Relaxed surfaces of SnZrO4 (P2/c)

Miller indices refer to the conventional cell with roughly a = 4.8 Å, b = 5.7 Å, c = 5.3 Å, beta = 90.5°. A slab's termination, or an adsorbate's site, needn't be the most stable one. Unless it was free, the lattice is the bulk crystal's, which may come from another functional.

A (111) slab (32 O, 8 Sn and 8 Zr atoms), relaxed in r2SCAN+rVV10:
48
Lattice="7.2648 0 0 3.3845 6.6999 0 0 0 26.4564" pbc="T T F"
O 3.539 6.093 7.546
O 8.01 5.856 7.848
O 5.779 3.88 7.912
O 2.442 3.465 8.408
Zr 6.01 0.406 8.507
Sn 7.661 4.032 8.497
O 7.641 1.929 8.651
Zr 4.187 4.689 8.741
Sn 2.314 1.519 9.101
O 4.341 1.609 9.347
O 5.514 6.283 9.582
O 9.939 5.979 10.029
O 7.452 4.281 10.491
O 4.631 4.077 10.8
O 2.303 2.094 11.047
Sn 4.356 2.185 11.424
O 6.364 1.699 11.531
Zr 5.996 5.558 11.483
O 4.254 0.117 11.826
Zr 7.933 2.96 12.001
Sn 9.654 6.341 11.985
O 4.416 6.461 12.453
O 9.39 4.446 12.609
O 6.544 4.23 13.02
O 4.105 2.47 13.437
O 1.26 2.254 13.847
O 6.233 0.239 14.004
Sn 0.995 0.359 14.472
Zr 2.716 3.74 14.455
O 6.395 6.583 14.63
O 4.285 5.001 14.926
Zr 4.653 1.142 14.974
Sn 6.293 4.514 15.033
O 8.346 4.606 15.409
O 6.018 2.623 15.657
O 3.198 2.419 15.965
O 0.71 0.721 16.427
O 5.135 0.417 16.874
O 6.308 5.091 17.109
Sn 8.335 5.181 17.355
Zr 6.463 2.011 17.715
O 3.008 4.771 17.805
Zr 4.64 6.293 17.949
Sn 2.988 2.668 17.96
O 8.207 3.235 18.049
O 4.87 2.82 18.544
O 2.639 0.844 18.608
O 7.11 0.606 18.911

A (11-1) slab (32 O, 8 Sn and 8 Zr atoms), relaxed in r2SCAN+rVV10:
48
Lattice="7.0342 0 0 -3.261 6.7608 0 0 0 26.6221" pbc="T T F"
O 2.058 4.867 7.754
O 4.437 2.811 7.929
O -0.955 5.421 7.885
O 0.576 2.294 8.455
Zr 2.624 3.153 8.631
Sn 0.846 6.181 8.615
O 2.755 0.931 8.846
Sn -1.025 3.573 8.866
Zr 0.861 0.089 8.973
O 5.772 0.311 9.406
O 4.393 4.908 9.713
O 0.385 4.746 10.013
O 2.653 3.073 10.677
O 5.572 2.797 10.796
O 0.871 0.67 10.952
Zr 5.838 0.889 11.493
O 3.852 0.309 11.595
Sn 4.197 4.205 11.604
Sn 2.348 1.584 12.037
Zr 0.728 4.871 12.01
O 2.687 5.525 11.959
O -1.292 5.077 12.546
O 0.856 2.946 12.729
O 3.74 2.799 13.049
O 6.043 1.013 13.573
O 1.893 0.866 13.893
O 0.78 5.496 14.076
Sn 0.401 2.228 14.585
Zr -1.24 5.702 14.612
O 3.835 5.048 14.663
O -1.103 3.503 15.027
Sn 2.325 6.368 15.018
Zr 3.945 2.923 15.129
O 1.878 3.143 15.67
O 4.211 1.016 15.826
O 0.096 0.739 15.945
O -0.897 5.828 16.609
O 2.129 5.665 16.909
O 4.011 3.501 17.217
Zr 1.888 3.723 17.649
Sn 3.774 0.239 17.756
O -0.006 2.881 17.776
Zr 0.125 0.659 17.991
Sn -1.358 4.392 18.007
O 2.173 1.519 18.168
O 5.346 1.001 18.693
O 0.443 5.153 18.737
O -2.571 5.706 18.868

A (010) slab (16 O, 4 Sn and 4 Zr atoms), relaxed in r2SCAN+rVV10:
24
Lattice="4.8747 0 0 -0.1691 5.2284 0 0 0 25.2348" pbc="T T F"
O 3.621 2.763 7.53
O 1 5.08 7.53
Sn -0.042 1.307 8.101
Zr 2.311 3.921 8.633
O 3.541 0.354 9.23
O 1.249 2.26 9.23
O 3.457 3.022 10.351
O 1.165 4.821 10.351
Zr 2.395 1.307 10.857
Sn -0.127 3.921 11.613
O 3.756 0.352 12.053
O 1.034 2.262 12.053
O 3.671 2.966 13.182
O 0.95 4.876 13.182
Sn -0.042 1.307 13.621
Zr 2.311 3.921 14.378
O 3.541 0.408 14.883
O 1.249 2.206 14.883
O 3.456 2.968 16.004
O 1.165 4.874 16.004
Zr 2.395 1.307 16.601
Sn -0.127 3.921 17.134
O 3.706 0.148 17.705
O 1.084 2.466 17.705

A (110) slab (24 O, 6 Sn and 6 Zr atoms), relaxed in r2SCAN+rVV10:
36
Lattice="5.2312 0 0 0.1576 7.5046 0 0 0 24.8839" pbc="T T F"
O 0.125 0.397 7.545
O 2.343 3.881 7.589
O 2.897 1.095 8.231
Zr 3.871 2.892 8.227
O 4.855 4.892 8.166
Sn 4.088 6.761 8.285
O 2.303 6.289 9.077
Sn 1.216 0.689 9.288
O 0.447 2.557 9.252
Zr 1.362 4.444 9.265
O 3.092 3.42 10.026
O 4.974 7.163 10.068
O 2.12 0.793 11.143
O 0.41 4.573 11.186
Sn 3.947 3.624 11.866
Zr 3.983 7.315 11.873
O 4.736 1.769 11.977
O 3.014 5.51 11.983
O 2.217 3.172 12.901
O 0.495 6.914 12.907
Zr 1.248 1.367 13.011
Sn 1.284 5.059 13.018
O 2.954 0.385 13.741
O 4.821 4.109 13.698
O 0.258 1.52 14.816
O 2.139 5.262 14.858
Sn 3.858 0.489 15.596
Zr 3.869 4.239 15.618
O 4.784 6.126 15.632
O 2.928 2.394 15.807
Sn 1.143 1.922 16.599
O 2.176 0.083 16.653
O 0.376 3.791 16.718
Zr 1.36 5.79 16.657
O 4.948 0.781 17.339
O 2.889 4.801 17.295

A (11-1) slab (48 O, 12 Sn and 12 Zr atoms), relaxed in r2SCAN+rVV10 with the first 24 atoms held:
72
Lattice="7.0342 0 0 -3.261 6.7608 0 0 0 32.7402" pbc="T T F"
O 6.042 1.012 13.618
O 1.854 0.832 13.901
O 0.802 5.509 14.078
Sn 0.431 2.24 14.596
Zr -1.199 5.674 14.63
O 3.833 5.104 14.716
O -1.084 3.527 14.965
Zr 3.948 2.957 15.051
Sn 2.318 6.391 15.085
O 1.947 3.122 15.603
O 4.156 1.038 15.781
O -0.032 0.859 16.063
O -0.992 5.831 16.677
O 1.854 5.651 16.96
O 4.063 3.567 17.137
Sn 3.692 0.298 17.655
Zr 2.062 3.732 17.689
O 0.06 3.162 17.775
O 2.177 1.585 18.024
Zr 0.175 1.015 18.11
Sn -1.455 4.449 18.144
O 5.208 1.18 18.662
O 4.156 5.857 18.84
O -0.032 5.678 19.122
O 2.054 4.871 7.761
O 4.439 2.807 7.923
O -0.952 5.425 7.886
O 0.576 2.295 8.452
Zr 2.629 3.155 8.63
Sn 0.846 6.187 8.626
O 2.749 0.934 8.854
Sn -1.023 3.574 8.858
Zr 0.851 0.098 8.972
O 5.768 0.318 9.422
O 4.38 4.905 9.691
O 0.376 4.752 10.021
O 2.648 3.072 10.673
O 5.571 2.798 10.791
O 0.864 0.661 10.954
Zr 5.839 0.899 11.528
O 3.853 0.315 11.612
Sn 4.201 4.217 11.578
Sn 2.335 1.575 12.037
Zr 0.733 4.872 12.013
O 2.691 5.53 11.955
O -1.293 5.079 12.55
O 0.853 2.936 12.715
O 3.739 2.807 13.015
O 2.271 3.882 19.725
O 5.157 3.753 20.025
O 0.269 1.611 20.191
Zr 5.277 1.818 20.727
Sn 3.675 5.114 20.703
O 3.319 1.16 20.785
O 2.157 6.374 21.128
Sn 1.809 2.472 21.162
Zr 0.171 5.79 21.212
O -1.888 6.028 21.786
O 0.439 3.891 21.949
O 3.362 3.617 22.067
O 5.634 1.937 22.719
O 1.63 1.784 23.049
O 0.242 6.372 23.318
Zr -1.876 6.591 23.768
Sn -0.001 3.116 23.882
O 3.261 5.755 23.886
Sn 5.164 0.502 24.114
Zr 3.381 3.534 24.111
O -1.6 4.395 24.288
O 1.571 3.882 24.817
O -0.072 1.265 24.854
O 3.956 1.818 24.979

A (111) slab (48 O, 12 Sn and 12 Zr atoms), relaxed in r2SCAN+rVV10 with the first 24 atoms held:
72
Lattice="7.2648 0 0 3.3845 6.6999 0 0 0 32.4341" pbc="T T F"
O 4.084 2.493 13.478
O 1.24 2.267 13.846
O 6.228 0.213 14.009
Sn 0.97 0.367 14.484
Zr 2.662 3.772 14.517
O 6.361 6.575 14.56
Zr 4.602 1.091 14.928
O 4.288 4.988 14.885
Sn 6.295 4.495 14.962
O 8.301 4.65 15.436
O 6.025 2.596 15.6
O 3.18 2.369 15.967
O 0.7 0.656 16.467
O 5.12 0.43 16.835
O 6.228 5.076 16.998
Zr 6.543 1.935 17.506
O 2.977 4.737 17.549
Sn 8.235 5.23 17.472
O 8.168 3.151 17.874
Zr 4.602 5.954 17.917
Sn 2.91 2.658 17.951
O 4.917 2.813 18.425
O 2.64 0.758 18.589
O 7.061 0.532 18.956
O 3.552 6.106 7.551
O 8.024 5.871 7.849
O 5.795 3.887 7.911
O 2.459 3.475 8.402
Zr 6.023 0.421 8.514
Sn 7.677 4.046 8.497
O 7.661 1.94 8.665
Zr 4.201 4.697 8.74
Sn 2.339 1.531 9.1
O 4.361 1.62 9.364
O 5.528 6.294 9.578
O 9.945 5.981 10.029
O 7.466 4.299 10.488
O 4.636 4.092 10.803
O 2.323 2.098 11.049
O 6.366 1.702 11.544
Sn 4.365 2.209 11.458
Zr 5.997 5.583 11.48
O 4.261 0.131 11.851
Zr 7.949 2.959 11.983
Sn 9.659 6.334 11.983
O 4.413 6.482 12.445
O 9.386 4.444 12.632
O 6.54 4.218 12.978
O 7.99 5.507 19.456
O 5.144 5.282 19.802
O 2.852 3.244 19.989
Zr 3.196 0.066 20.451
Sn 4.871 3.392 20.451
O 6.884 2.895 20.583
O 4.779 1.323 20.891
Sn 6.78 0.817 20.976
Zr 8.533 4.142 20.954
O 1.558 0.928 21.385
O 9.894 5.633 21.631
O 7.064 5.427 21.946
O 4.584 3.745 22.405
O 1.737 3.432 22.856
O 6.784 1.406 23.07
Sn 1.541 1.495 23.335
Zr 3.064 5.028 23.694
O 3.484 1.085 23.77
Zr 5.122 2.605 23.92
Sn 6.853 5.68 23.938
O 4.806 6.25 24.032
O 8.734 5.838 24.523
O 6.506 3.854 24.585
O 3.712 3.62 24.884
